Relaxed structures from a DFT study of interstitial C at the coincidence interface of RuAl(110) with Ti-terminated TiN(111)

They can include metastable forms and reference structures, such as a clean host or a free molecule. Learned potentials proposed many of the starting structures, and made any amorphous part.

A periodic cell (Al78CN63Ru78Ti84), relaxed in r2SCAN with the first 68 atoms held:
304
Lattice="-2.9827 8.4365 0 -17.8964 -4.2182 0 0.049 0.2962 22.4024" pbc="T T T"
N -12.57 -0.913 18.349
N -15.535 -0.338 18.343
N -14.607 4.693 18.337
N -14.542 -3.151 18.364
N -17.485 -2.55 18.403
N -9.612 -1.518 18.416
N -18.515 0.248 18.357
N -7.617 0.705 18.439
N -10.617 1.309 18.4
N -13.598 1.882 18.378
N -16.556 2.457 18.387
N -19.497 3.048 18.406
N -8.658 3.514 18.415
N -11.647 4.104 18.364
N -3.623 5.074 18.389
N -6.622 5.694 18.447
N -4.571 7.875 18.431
N -4.587 0.071 18.464
N -2.596 2.283 18.455
N -5.631 2.909 18.454
N -9.627 6.313 18.472
Ti -12.896 -2.577 19.523
Ti -15.791 -1.997 19.533
Ti -11.995 2.434 19.497
Ti -0.883 2.808 19.515
Ti -14.958 3.036 19.514
Ti -12.997 5.222 19.54
Ti -4.922 6.165 19.546
Ti -7.98 -0.923 19.558
Ti -10.929 -0.317 19.562
Ti -13.887 0.222 19.587
Ti -2.849 0.608 19.623
Ti -16.855 0.752 19.596
Ti -5.904 1.201 19.615
Ti -8.972 1.828 19.593
Ti -3.946 3.429 19.582
Ti -17.883 3.623 19.553
Ti -7.011 4.033 19.61
Ti -10.038 4.619 19.611
Ti -1.94 5.539 19.564
Ti -7.95 6.827 19.589
Ti -2.895 8.449 19.572
Ru -15.34 4.634 21.64
Ru -18.453 4.808 21.649
Ru -12.335 0.42 21.672
Ru -9.36 0.365 21.673
Ru -15.378 0.53 21.69
Ru -18.414 0.641 21.697
Ru -0.652 0.641 21.748
Ru -12.19 4.625 21.726
Ru -3.452 4.836 21.716
Ru -6.486 0.363 21.788
Ru -9.165 4.659 21.817
Ru -6.302 4.822 21.774
Al -10.859 -1.746 21.929
Al -13.932 -1.593 21.899
Al -17.003 -1.483 21.92
Ru -3.638 0.549 21.852
Al -13.752 2.548 21.922
Al -10.732 2.527 21.921
Al -16.845 2.63 21.941
Al -7.798 2.546 21.99
Al -4.996 2.647 22.024
Al -2.088 2.718 21.974
Al -19.919 2.755 21.967
Al -10.791 6.669 22.092
Al -4.99 6.977 22.1
Al -7.888 6.814 22.215
Al -16.953 -3.956 1.532
Ru -15.448 -1.884 1.53
Ru -12.426 -1.94 1.52
Al -16.936 0.242 1.504
Al -13.909 0.183 1.489
Al -10.907 0.151 1.505
Ru -15.399 2.302 1.538
Al -16.92 4.431 1.483
Al -13.891 4.375 1.496
Al -2.029 4.48 1.54
Ru -9.429 -1.968 1.595
Ru -18.443 -1.846 1.585
Al -7.954 0.169 1.597
Al -2.043 0.264 1.622
Ru -12.384 2.266 1.551
Ru -9.413 2.272 1.595
Ru -6.459 2.306 1.642
Ru -18.425 2.357 1.558
Ru -3.508 2.35 1.631
Al -10.882 4.36 1.59
Al -4.962 4.448 1.616
Ru -3.505 6.596 1.635
Al -5.012 0.214 1.675
Al -7.897 4.399 1.655
Ru -9.437 6.488 1.727
Ru -6.456 6.562 1.734
Al -13.929 -1.913 3.634
Ru -18.418 0.215 3.643
Ru -15.424 0.199 3.602
Ru -12.42 0.187 3.608
Al -13.919 2.297 3.65
Ru -18.404 4.429 3.63
Ru -15.418 4.408 3.607
Ru -12.43 4.395 3.649
Al -16.919 -1.9 3.676
Al -10.942 -1.923 3.666
Ru -9.441 0.186 3.666
Ru -6.472 0.196 3.741
Ru -0.506 0.223 3.692
Al -19.891 2.327 3.72
Al -16.918 2.312 3.656
Al -10.924 2.296 3.697
Al -2.006 2.323 3.739
Ru -9.436 4.404 3.717
Ru -6.446 4.424 3.739
Ru -3.482 4.437 3.704
Ru -3.488 0.217 3.751
Al -7.947 2.304 3.753
Al -4.974 2.316 3.775
Al -10.951 6.513 3.758
Al -7.946 6.53 3.82
Al -4.957 6.543 3.801
Ru -12.435 -1.908 5.744
Al -16.92 0.182 5.701
Al -13.931 0.196 5.669
Al -10.927 0.21 5.729
Al -16.905 4.405 5.728
Al -13.942 4.418 5.726
Ru -18.389 -1.933 5.818
Ru -15.409 -1.928 5.756
Ru -9.461 -1.901 5.797
Al -7.962 0.212 5.819
Al -1.978 0.19 5.834
Ru -18.396 2.288 5.802
Ru -15.432 2.298 5.753
Ru -12.447 2.319 5.763
Ru -9.45 2.328 5.83
Al -19.873 4.403 5.771
Al -10.957 4.425 5.78
Al -7.954 4.425 5.828
Al -4.96 4.412 5.842
Al -1.987 4.399 5.79
Al -4.973 0.202 5.867
Ru -6.462 2.313 5.886
Ru -3.476 2.296 5.877
Ru -9.454 6.536 5.863
Ru -6.451 6.528 5.89
Ru -3.461 6.511 5.864
Al -13.882 -1.933 7.828
Al -10.961 -1.884 7.846
Ru -15.427 0.156 7.771
Ru -12.452 0.231 7.767
Al -13.984 2.314 7.839
Al -16.855 -1.979 7.891
Ru -18.372 0.131 7.876
Ru -0.455 0.135 7.926
Ru -9.462 0.241 7.906
Al -16.914 2.273 7.891
Al -10.993 2.342 7.876
Ru -18.369 4.372 7.878
Ru -15.418 4.41 7.858
Ru -12.483 4.444 7.866
Ru -9.483 4.448 7.919
Ru -3.457 4.372 7.947
Al -10.969 6.557 7.907
Ru -6.47 0.213 7.989
Ru -3.448 0.178 7.978
Al -19.85 2.246 7.969
Al -1.944 2.248 7.978
Al -7.983 2.337 7.991
Al -4.965 2.292 8.019
Ru -6.479 4.42 7.951
Al -7.957 6.54 7.979
Al -4.951 6.488 8
Al -13.949 0.184 9.693
Al -16.84 0.038 9.825
Al -11.059 0.376 9.804
Al -19.744 4.301 9.941
Al -11.092 4.314 9.864
Al -1.914 4.279 9.945
Al -16.821 4.373 9.888
Al -14.013 4.475 9.912
Al -1.852 0.074 9.995
Al -4.914 0.208 10.023
Al -7.972 0.36 10.009
Al -4.995 4.412 9.964
Al -8.076 4.473 9.961
Ru -15.203 -1.977 10.064
Ru -12.33 -1.784 10.107
Ru -9.489 -1.744 10.08
Ru -15.526 2.194 10.144
Ru -12.684 2.34 10.091
Ru -18.201 -2.056 10.169
Ru -18.377 2.186 10.195
Ru -9.61 2.364 10.171
Ru -3.425 6.388 10.213
Ru -6.478 6.505 10.217
Ru -9.515 6.624 10.159
Ru -3.378 2.234 10.263
Ru -6.485 2.411 10.27
C -11.073 5.81 11.145
Ti -12.943 -2.579 12.295
Ti -16.004 -1.988 12.291
Ti -10.869 -0.459 12.348
Ti -13.893 0.229 12.318
Ti -11.808 2.416 12.318
Ti -1.041 2.829 12.341
Ti -14.817 3.022 12.3
Ti -17.891 3.632 12.331
Ti -2 5.739 12.343
Ti -4.984 6.306 12.316
Ti -7.933 6.838 12.341
Ti -3.06 0.626 12.377
Ti -16.913 0.897 12.367
Ti -5.962 1.207 12.391
Ti -8.843 1.839 12.386
Ti -3.954 3.437 12.358
Ti -6.894 4.035 12.398
Ti -9.908 4.648 12.412
Ti -12.799 5.224 12.355
Ti -3.06 8.47 12.398
Ti -7.925 -1.037 12.478
N -14.267 -1.451 13.447
N -12.207 0.737 13.439
N -16.26 -3.66 13.458
N -11.227 -2.083 13.477
N -17.266 -0.815 13.483
N -9.259 0.152 13.524
N -1.369 1.174 13.51
N -15.213 1.365 13.466
N -4.313 1.776 13.549
N -18.215 1.985 13.524
N -13.176 3.543 13.501
N -2.339 4.012 13.504
N -16.202 4.151 13.454
N -5.284 4.601 13.519
N -8.247 5.189 13.539
N -6.27 -0.463 13.583
N -7.234 2.375 13.577
N -10.202 2.952 13.555
N -3.324 6.811 13.555
N -6.304 7.396 13.566
N -11.23 5.766 13.674
Ti -14.586 -3.133 14.642
Ti -17.564 -2.517 14.686
Ti -9.591 -1.523 14.745
Ti -12.577 -0.93 14.664
Ti -15.571 -0.32 14.666
Ti -18.568 0.306 14.7
Ti -10.566 1.271 14.693
Ti -13.549 1.866 14.66
Ti -2.643 2.3 14.721
Ti -16.531 2.496 14.673
Ti -19.525 3.118 14.705
Ti -11.567 4.095 14.748
Ti -14.564 4.702 14.666
Ti -3.64 5.136 14.713
Ti -6.61 5.713 14.726
Ti -4.635 7.936 14.745
Ti -4.645 0.092 14.768
Ti -7.609 0.69 14.755
Ti -5.61 2.903 14.756
Ti -8.583 3.509 14.757
Ti -9.562 6.298 14.763
N -12.907 -2.604 15.907
N -15.883 -2.003 15.921
N -10.928 -0.387 15.944
N -13.904 0.207 15.909
N -16.88 0.809 15.925
N -11.914 2.414 15.941
N -14.895 3.014 15.916
N -17.874 3.626 15.93
N -7.933 -0.98 15.999
N -2.969 0.627 15.994
N -5.946 1.232 16.011
N -8.93 1.828 15.984
N -0.977 2.825 15.954
N -3.963 3.434 15.982
N -6.945 4.045 15.998
N -9.92 4.64 15.996
N -12.918 5.235 15.951
N -1.971 5.639 15.956
N -4.957 6.251 15.986
N -7.929 6.854 16.013
N -2.965 8.453 15.958
Ti -14.216 -1.465 17.145
Ti -11.247 -2.058 17.179
Ti -17.206 -0.875 17.166
Ti -9.279 0.169 17.226
Ti -12.26 0.757 17.18
Ti -1.29 1.142 17.229
Ti -15.223 1.345 17.189
Ti -18.197 1.923 17.197
Ti -7.269 2.359 17.242
Ti -10.272 2.963 17.199
Ti -13.272 3.556 17.16
Ti -2.312 3.942 17.207
Ti -16.231 4.161 17.154
Ti -5.301 4.566 17.239
Ti -19.194 4.76 17.193
Ti -11.268 5.781 17.233
Ti -3.271 6.756 17.211
Ti -6.265 7.379 17.246
Ti -6.281 -0.445 17.25
Ti -4.267 1.756 17.27
Ti -8.292 5.191 17.264

A periodic cell (Al78CN63Ru78Ti84), relaxed in r2SCAN with the first 68 atoms held:
304
Lattice="-2.9827 8.4365 0 -17.8964 -4.2182 0 0.049 0.2962 22.4024" pbc="T T T"
N -12.57 -0.913 18.349
N -15.535 -0.338 18.343
N -14.607 4.693 18.337
N -14.542 -3.151 18.364
N -17.485 -2.55 18.403
N -9.612 -1.518 18.416
N -18.515 0.248 18.357
N -7.617 0.705 18.439
N -10.617 1.309 18.4
N -13.598 1.882 18.378
N -16.556 2.457 18.387
N -19.497 3.048 18.406
N -8.658 3.514 18.415
N -11.647 4.104 18.364
N -3.623 5.074 18.389
N -6.622 5.694 18.447
N -4.571 7.875 18.431
N -4.587 0.071 18.464
N -2.596 2.283 18.455
N -5.631 2.909 18.454
N -9.627 6.313 18.472
Ti -12.896 -2.577 19.523
Ti -15.791 -1.997 19.533
Ti -11.995 2.434 19.497
Ti -0.883 2.808 19.515
Ti -14.958 3.036 19.514
Ti -12.997 5.222 19.54
Ti -4.922 6.165 19.546
Ti -7.98 -0.923 19.558
Ti -10.929 -0.317 19.562
Ti -13.887 0.222 19.587
Ti -2.849 0.608 19.623
Ti -16.855 0.752 19.596
Ti -5.904 1.201 19.615
Ti -8.972 1.828 19.593
Ti -3.946 3.429 19.582
Ti -17.883 3.623 19.553
Ti -7.011 4.033 19.61
Ti -10.038 4.619 19.611
Ti -1.94 5.539 19.564
Ti -7.95 6.827 19.589
Ti -2.895 8.449 19.572
Ru -15.34 4.634 21.64
Ru -18.453 4.808 21.649
Ru -12.335 0.42 21.672
Ru -9.36 0.365 21.673
Ru -15.378 0.53 21.69
Ru -18.414 0.641 21.697
Ru -0.652 0.641 21.748
Ru -12.19 4.625 21.726
Ru -3.452 4.836 21.716
Ru -6.486 0.363 21.788
Ru -9.165 4.659 21.817
Ru -6.302 4.822 21.774
Al -10.859 -1.746 21.929
Al -13.932 -1.593 21.899
Al -17.003 -1.483 21.92
Ru -3.638 0.549 21.852
Al -13.752 2.548 21.922
Al -10.732 2.527 21.921
Al -16.845 2.63 21.941
Al -7.798 2.546 21.99
Al -4.996 2.647 22.024
Al -2.088 2.718 21.974
Al -19.919 2.755 21.967
Al -10.791 6.669 22.092
Al -4.99 6.977 22.1
Al -7.888 6.814 22.215
Al -16.964 -3.943 1.529
Ru -15.456 -1.871 1.53
Ru -12.433 -1.926 1.522
Al -13.921 0.195 1.487
Al -10.918 0.165 1.505
Al -16.947 0.253 1.503
Ru -15.409 2.317 1.537
Al -16.927 4.443 1.483
Al -13.901 4.388 1.498
Al -2.039 4.493 1.539
Ru -9.439 -1.952 1.597
Ru -18.453 -1.832 1.584
Al -7.968 0.185 1.596
Al -2.055 0.278 1.62
Ru -12.395 2.281 1.55
Ru -9.424 2.289 1.594
Ru -6.47 2.323 1.64
Ru -18.434 2.371 1.558
Ru -3.518 2.366 1.629
Al -10.897 4.375 1.593
Al -4.975 4.462 1.618
Ru -3.516 6.609 1.636
Al -5.026 0.229 1.673
Al -7.91 4.415 1.659
Ru -9.449 6.505 1.731
Ru -6.468 6.578 1.738
Al -13.944 -1.889 3.638
Ru -18.439 0.24 3.642
Ru -15.444 0.223 3.6
Ru -12.442 0.21 3.605
Al -13.942 2.322 3.646
Ru -15.434 4.434 3.612
Ru -18.421 4.454 3.627
Al -16.939 -1.875 3.674
Al -10.958 -1.896 3.675
Ru -9.462 0.212 3.666
Ru -6.495 0.222 3.739
Ru -3.511 0.241 3.749
Ru -0.527 0.248 3.688
Al -16.936 2.337 3.655
Al -10.95 2.322 3.689
Al -7.969 2.333 3.747
Al -2.028 2.347 3.739
Al -19.91 2.353 3.719
Ru -12.453 4.423 3.653
Ru -9.462 4.432 3.721
Ru -6.47 4.452 3.744
Ru -3.501 4.463 3.704
Al -4.992 2.343 3.769
Al -10.978 6.543 3.77
Al -7.973 6.557 3.831
Al -4.977 6.569 3.803
Al -16.948 0.217 5.698
Al -13.959 0.23 5.666
Al -10.966 0.249 5.717
Al -16.932 4.443 5.727
Al -13.965 4.459 5.74
Ru -18.419 -1.898 5.816
Ru -15.436 -1.891 5.753
Ru -12.457 -1.871 5.757
Ru -9.495 -1.852 5.826
Al -2.006 0.225 5.828
Al -7.995 0.254 5.821
Ru -18.424 2.322 5.8
Ru -15.459 2.337 5.752
Ru -12.482 2.358 5.757
Ru -9.492 2.372 5.813
Al -19.899 4.438 5.764
Al -2.022 4.431 5.794
Al -11 4.471 5.786
Al -7.994 4.47 5.833
Al -4.983 4.451 5.841
Al -5.01 0.239 5.868
Ru -3.509 2.33 5.876
Ru -6.492 2.359 5.87
Ru -3.487 6.546 5.864
Ru -9.498 6.581 5.882
Ru -6.481 6.564 5.895
Al -13.924 -1.881 7.825
Ru -15.46 0.213 7.764
Ru -12.49 0.283 7.762
Al -14.015 2.374 7.842
Al -16.888 -1.928 7.881
Al -10.99 -1.833 7.901
Ru -18.411 0.175 7.871
Ru -0.485 0.179 7.916
Ru -9.538 0.318 7.891
Al -16.95 2.322 7.886
Al -11.06 2.42 7.864
Al -8.044 2.405 7.929
Ru -18.408 4.416 7.872
Ru -15.458 4.461 7.861
Ru -12.515 4.507 7.896
Ru -9.545 4.517 7.919
Ru -6.514 4.472 7.948
Ru -3.48 0.23 7.974
Ru -6.528 0.295 7.991
Al -19.887 2.284 7.968
Al -5.016 2.34 8.022
Al -1.981 2.295 7.978
Ru -3.504 4.405 7.964
Al -4.975 6.533 8
Al -11.025 6.633 7.983
Al -8.008 6.631 7.975
Al -13.99 0.27 9.692
Al -16.883 0.108 9.805
Al -11.113 0.372 9.822
Al -1.95 4.31 9.947
Al -19.782 4.356 9.932
Al -16.882 4.431 9.884
Al -14.078 4.523 9.927
Al -8.071 4.73 9.875
Ru -15.262 -1.903 10.047
Al -1.855 0.139 9.988
Al -4.953 0.237 10.003
Al -8.113 0.31 9.96
Al -5.067 4.416 9.984
Al -11.13 4.557 9.959
Ru -12.435 -1.736 10.107
Ru -15.567 2.259 10.136
Ru -12.695 2.416 10.09
Ru -9.691 2.429 10.089
Ru -18.232 -1.996 10.159
Ru -9.562 -1.766 10.224
Ru -18.418 2.241 10.2
Ru -3.45 6.416 10.22
Ru -6.455 6.593 10.219
Ru -9.55 6.698 10.231
Ru -3.444 2.271 10.271
Ru -6.715 2.387 10.254
C -8.311 3.326 11.207
Ti -12.925 -2.599 12.292
Ti -15.994 -1.993 12.294
Ti -13.864 0.214 12.317
Ti -11.781 2.409 12.29
Ti -1.039 2.828 12.344
Ti -14.809 3.007 12.303
Ti -17.88 3.617 12.331
Ti -9.732 4.529 12.344
Ti -12.818 5.202 12.316
Ti -4.978 6.306 12.319
Ti -7.935 6.865 12.331
Ti -7.898 -1.085 12.354
Ti -10.835 -0.481 12.354
Ti -3.064 0.623 12.386
Ti -16.903 0.886 12.366
Ti -5.935 1.201 12.4
Ti -3.96 3.455 12.379
Ti -1.997 5.735 12.351
Ti -3.051 8.465 12.401
Ti -8.793 1.788 12.467
Ti -6.898 4.059 12.462
N -14.253 -1.464 13.442
N -12.194 0.724 13.437
N -11.219 -2.107 13.465
N -17.258 -0.823 13.479
N -9.224 0.09 13.522
N -1.364 1.172 13.511
N -15.199 1.349 13.462
N -18.206 1.977 13.524
N -13.155 3.524 13.49
N -2.328 4.011 13.516
N -16.19 4.136 13.458
N -19.23 4.768 13.457
N -11.191 5.725 13.5
N -6.274 -0.469 13.565
N -4.302 1.778 13.561
N -7.206 2.356 13.627
N -10.165 2.934 13.553
N -5.253 4.607 13.56
N -8.228 5.176 13.554
N -3.314 6.811 13.559
N -6.291 7.399 13.578
Ti -14.575 -3.14 14.641
Ti -17.556 -2.523 14.687
Ti -9.57 -1.55 14.704
Ti -12.566 -0.945 14.666
Ti -15.561 -0.328 14.665
Ti -18.555 0.3 14.702
Ti -10.561 1.25 14.697
Ti -13.528 1.853 14.653
Ti -2.635 2.3 14.723
Ti -16.523 2.484 14.675
Ti -19.514 3.115 14.709
Ti -11.546 4.078 14.715
Ti -14.551 4.687 14.671
Ti -3.629 5.141 14.722
Ti -6.583 5.722 14.749
Ti -9.568 6.286 14.725
Ti -4.623 7.937 14.747
Ti -4.633 0.088 14.779
Ti -7.602 0.648 14.775
Ti -5.587 2.889 14.788
Ti -8.56 3.492 14.815
N -12.898 -2.613 15.903
N -15.876 -2.008 15.92
N -10.915 -0.404 15.936
N -13.894 0.199 15.906
N -16.874 0.803 15.926
N -11.903 2.408 15.93
N -14.885 3.007 15.912
N -17.866 3.622 15.931
N -12.898 5.219 15.931
N -7.924 -1.005 15.987
N -2.964 0.625 15.997
N -5.94 1.224 16.016
N -8.924 1.81 15.991
N -0.97 2.822 15.955
N -3.955 3.433 15.99
N -6.933 4.045 16.014
N -9.921 4.638 15.981
N -1.959 5.638 15.96
N -4.946 6.256 15.998
N -7.931 6.847 16.006
N -2.957 8.452 15.961
Ti -14.21 -1.468 17.145
Ti -11.239 -2.063 17.17
Ti -17.202 -0.876 17.167
Ti -6.276 -0.453 17.245
Ti -9.279 0.161 17.22
Ti -12.258 0.755 17.18
Ti -1.286 1.141 17.23
Ti -15.219 1.343 17.187
Ti -18.193 1.921 17.2
Ti -10.272 2.959 17.192
Ti -13.264 3.552 17.151
Ti -2.308 3.943 17.209
Ti -16.228 4.16 17.153
Ti -5.301 4.565 17.243
Ti -19.19 4.759 17.193
Ti -11.264 5.774 17.217
Ti -3.267 6.757 17.216
Ti -4.261 1.752 17.276
Ti -7.266 2.354 17.25
Ti -8.293 5.193 17.261
Ti -6.262 7.379 17.251

A periodic cell (Al78CN63Ru78Ti84), relaxed in r2SCAN with the first 68 atoms held:
304
Lattice="-2.9827 8.4365 0 -17.8964 -4.2182 0 0.049 0.2962 22.4024" pbc="T T T"
N -12.57 -0.913 18.349
N -15.535 -0.338 18.343
N -14.607 4.693 18.337
N -14.542 -3.151 18.364
N -17.485 -2.55 18.403
N -9.612 -1.518 18.416
N -18.515 0.248 18.357
N -7.617 0.705 18.439
N -10.617 1.309 18.4
N -13.598 1.882 18.378
N -16.556 2.457 18.387
N -19.497 3.048 18.406
N -8.658 3.514 18.415
N -11.647 4.104 18.364
N -3.623 5.074 18.389
N -6.622 5.694 18.447
N -4.571 7.875 18.431
N -4.587 0.071 18.464
N -2.596 2.283 18.455
N -5.631 2.909 18.454
N -9.627 6.313 18.472
Ti -12.896 -2.577 19.523
Ti -15.791 -1.997 19.533
Ti -11.995 2.434 19.497
Ti -0.883 2.808 19.515
Ti -14.958 3.036 19.514
Ti -12.997 5.222 19.54
Ti -4.922 6.165 19.546
Ti -7.98 -0.923 19.558
Ti -10.929 -0.317 19.562
Ti -13.887 0.222 19.587
Ti -2.849 0.608 19.623
Ti -16.855 0.752 19.596
Ti -5.904 1.201 19.615
Ti -8.972 1.828 19.593
Ti -3.946 3.429 19.582
Ti -17.883 3.623 19.553
Ti -7.011 4.033 19.61
Ti -10.038 4.619 19.611
Ti -1.94 5.539 19.564
Ti -7.95 6.827 19.589
Ti -2.895 8.449 19.572
Ru -15.34 4.634 21.64
Ru -18.453 4.808 21.649
Ru -12.335 0.42 21.672
Ru -9.36 0.365 21.673
Ru -15.378 0.53 21.69
Ru -18.414 0.641 21.697
Ru -0.652 0.641 21.748
Ru -12.19 4.625 21.726
Ru -3.452 4.836 21.716
Ru -6.486 0.363 21.788
Ru -9.165 4.659 21.817
Ru -6.302 4.822 21.774
Al -10.859 -1.746 21.929
Al -13.932 -1.593 21.899
Al -17.003 -1.483 21.92
Ru -3.638 0.549 21.852
Al -13.752 2.548 21.922
Al -10.732 2.527 21.921
Al -16.845 2.63 21.941
Al -7.798 2.546 21.99
Al -4.996 2.647 22.024
Al -2.088 2.718 21.974
Al -19.919 2.755 21.967
Al -10.791 6.669 22.092
Al -4.99 6.977 22.1
Al -7.888 6.814 22.215
Al -16.971 -3.962 1.533
Ru -15.465 -1.892 1.532
Ru -12.443 -1.949 1.522
Al -10.93 0.144 1.502
Al -16.953 0.236 1.504
Al -13.932 0.176 1.489
Ru -15.417 2.296 1.54
Ru -12.406 2.259 1.549
Al -16.937 4.424 1.487
Al -13.91 4.369 1.499
Al -2.047 4.473 1.542
Ru -9.447 -1.977 1.596
Ru -18.458 -1.851 1.585
Al -7.977 0.162 1.591
Al -2.059 0.258 1.619
Ru -18.442 2.349 1.56
Ru -9.433 2.266 1.59
Ru -6.477 2.298 1.637
Ru -3.522 2.344 1.627
Al -10.907 4.353 1.592
Al -4.981 4.44 1.62
Ru -3.522 6.588 1.638
Al -5.033 0.207 1.668
Al -7.919 4.393 1.658
Ru -9.456 6.478 1.729
Ru -6.473 6.553 1.737
Al -13.963 -1.93 3.641
Ru -18.45 0.202 3.647
Ru -15.464 0.184 3.607
Ru -12.464 0.167 3.605
Ru -18.439 4.416 3.631
Ru -15.449 4.394 3.615
Al -16.956 -1.916 3.682
Al -10.976 -1.94 3.673
Ru -9.483 0.166 3.656
Ru -6.508 0.176 3.73
Ru -3.522 0.196 3.744
Ru -0.543 0.206 3.693
Al -19.923 2.312 3.723
Al -16.951 2.299 3.66
Al -13.957 2.281 3.652
Al -10.974 2.278 3.679
Al -7.993 2.285 3.733
Al -2.035 2.307 3.733
Ru -12.469 4.38 3.657
Ru -9.48 4.387 3.718
Ru -6.487 4.406 3.742
Ru -3.514 4.423 3.707
Al -5.004 2.301 3.758
Al -10.992 6.497 3.766
Al -7.989 6.509 3.827
Al -4.993 6.523 3.806
Al -16.976 0.159 5.718
Al -13.988 0.173 5.672
Al -10.992 0.183 5.708
Al -16.953 4.387 5.729
Al -13.983 4.397 5.745
Ru -18.444 -1.957 5.827
Ru -15.462 -1.947 5.763
Ru -12.481 -1.93 5.756
Ru -9.515 -1.924 5.818
Al -8.024 0.187 5.797
Al -5.023 0.175 5.848
Al -2.034 0.162 5.837
Ru -18.443 2.267 5.808
Ru -15.483 2.279 5.761
Ru -12.501 2.297 5.763
Ru -9.53 2.304 5.794
Ru -6.525 2.29 5.838
Al -19.923 4.382 5.771
Al -11.015 4.408 5.795
Al -8.025 4.403 5.835
Al -5.015 4.389 5.842
Al -2.032 4.378 5.796
Ru -3.52 2.275 5.857
Ru -9.519 6.514 5.878
Ru -6.51 6.498 5.894
Ru -3.509 6.486 5.867
Al -13.948 -1.951 7.829
Ru -15.495 0.139 7.786
Ru -12.515 0.212 7.758
Al -14.042 2.297 7.848
Al -16.925 -2 7.902
Al -11.01 -1.919 7.889
Ru -18.455 0.096 7.906
Ru -0.515 0.111 7.925
Ru -9.559 0.214 7.862
Ru -6.564 0.192 7.946
Al -16.976 2.242 7.904
Al -11.066 2.333 7.887
Al -8.116 2.314 7.873
Al -5.044 2.263 7.923
Ru -18.43 4.346 7.875
Ru -3.531 4.339 7.949
Ru -15.484 4.389 7.863
Ru -12.533 4.417 7.905
Ru -9.567 4.427 7.943
Ru -3.532 0.148 7.981
Al -19.909 2.217 7.971
Al -2.036 2.212 7.991
Ru -6.561 4.38 7.95
Al -11.045 6.531 7.978
Al -8.037 6.498 7.998
Al -5.014 6.471 7.985
Al -14.012 0.181 9.698
Al -16.928 0.008 9.845
Al -11.124 0.31 9.79
Al -8.133 0.211 9.931
Al -19.794 4.285 9.936
Al -16.893 4.35 9.888
Al -14.09 4.447 9.923
Al -5.059 4.469 9.926
Al -1.926 0.04 9.979
Al -5.057 0.063 9.974
Ru -6.702 2.245 10.039
Al -2.046 4.211 9.977
Al -11.158 4.436 9.988
Al -8.136 4.411 9.988
Ru -15.285 -1.99 10.056
Ru -12.44 -1.809 10.091
Ru -12.727 2.329 10.096
Ru -9.712 2.329 10.149
Ru -18.311 -2.095 10.186
Ru -9.576 -1.834 10.212
Ru -18.441 2.146 10.206
Ru -3.69 2.144 10.245
Ru -15.587 2.177 10.164
Ru -3.461 6.384 10.212
Ru -9.576 6.517 10.233
Ru -6.524 6.471 10.225
C -5.333 2.94 11.206
Ti -12.933 -2.585 12.292
Ti -15.983 -1.984 12.301
Ti -10.832 -0.449 12.338
Ti -13.861 0.236 12.321
Ti -8.806 1.855 12.333
Ti -11.787 2.435 12.29
Ti -14.818 3.019 12.308
Ti -17.886 3.631 12.344
Ti -12.845 5.223 12.308
Ti -1.986 5.746 12.35
Ti -4.96 6.342 12.324
Ti -7.929 6.833 12.34
Ti -7.876 -1.063 12.355
Ti -3.025 0.637 12.396
Ti -16.887 0.913 12.377
Ti -5.853 1.258 12.422
Ti -1.012 2.867 12.377
Ti -6.769 4.011 12.386
Ti -9.816 4.626 12.395
Ti -3.063 8.483 12.405
Ti -3.92 3.529 12.5
N -14.251 -1.447 13.444
N -12.186 0.744 13.432
N -16.25 -3.654 13.462
N -11.219 -2.081 13.459
N -17.235 -0.804 13.49
N -6.257 -0.449 13.547
N -9.212 0.151 13.472
N -1.344 1.192 13.532
N -15.191 1.366 13.476
N -18.196 1.993 13.536
N -10.164 2.955 13.529
N -13.163 3.541 13.494
N -16.194 4.151 13.459
N -8.209 5.176 13.523
N -11.202 5.751 13.497
N -4.258 1.795 13.614
N -7.193 2.379 13.565
N -2.272 4.034 13.572
N -5.254 4.629 13.585
N -3.304 6.827 13.569
N -6.29 7.411 13.573
Ti -14.569 -3.129 14.644
Ti -17.541 -2.51 14.696
Ti -9.556 -1.537 14.687
Ti -12.555 -0.928 14.665
Ti -15.55 -0.315 14.672
Ti -18.541 0.323 14.719
Ti -7.59 0.684 14.722
Ti -10.545 1.278 14.675
Ti -13.523 1.866 14.656
Ti -16.513 2.501 14.687
Ti -19.508 3.131 14.711
Ti -11.544 4.1 14.712
Ti -14.55 4.705 14.667
Ti -6.602 5.726 14.733
Ti -9.566 6.308 14.728
Ti -4.63 0.083 14.788
Ti -2.606 2.3 14.766
Ti -5.587 2.903 14.825
Ti -8.553 3.506 14.753
Ti -3.597 5.163 14.757
Ti -4.622 7.946 14.76
N -12.891 -2.602 15.904
N -15.869 -2 15.925
N -10.908 -0.387 15.925
N -13.886 0.209 15.909
N -16.857 0.815 15.937
N -11.897 2.418 15.927
N -14.879 3.019 15.915
N -17.862 3.632 15.934
N -12.896 5.239 15.927
N -7.923 -0.985 15.971
N -2.96 0.629 16.005
N -5.941 1.226 16.016
N -8.916 1.826 15.966
N -0.957 2.831 15.968
N -3.946 3.441 16.008
N -6.938 4.05 16.003
N -9.913 4.642 15.97
N -1.949 5.654 15.977
N -4.949 6.26 15.998
N -7.926 6.851 16.008
N -2.953 8.459 15.966
Ti -14.206 -1.463 17.143
Ti -13.261 3.56 17.146
Ti -11.233 -2.054 17.167
Ti -17.197 -0.872 17.173
Ti -6.28 -0.447 17.239
Ti -9.276 0.166 17.207
Ti -12.254 0.76 17.179
Ti -1.28 1.142 17.236
Ti -15.214 1.348 17.191
Ti -18.191 1.927 17.201
Ti -7.272 2.356 17.242
Ti -10.268 2.963 17.184
Ti -2.307 3.945 17.22
Ti -16.224 4.166 17.155
Ti -5.3 4.57 17.248
Ti -19.185 4.762 17.198
Ti -8.292 5.192 17.249
Ti -11.264 5.78 17.219
Ti -3.264 6.762 17.221
Ti -4.262 1.755 17.283
Ti -6.261 7.382 17.254
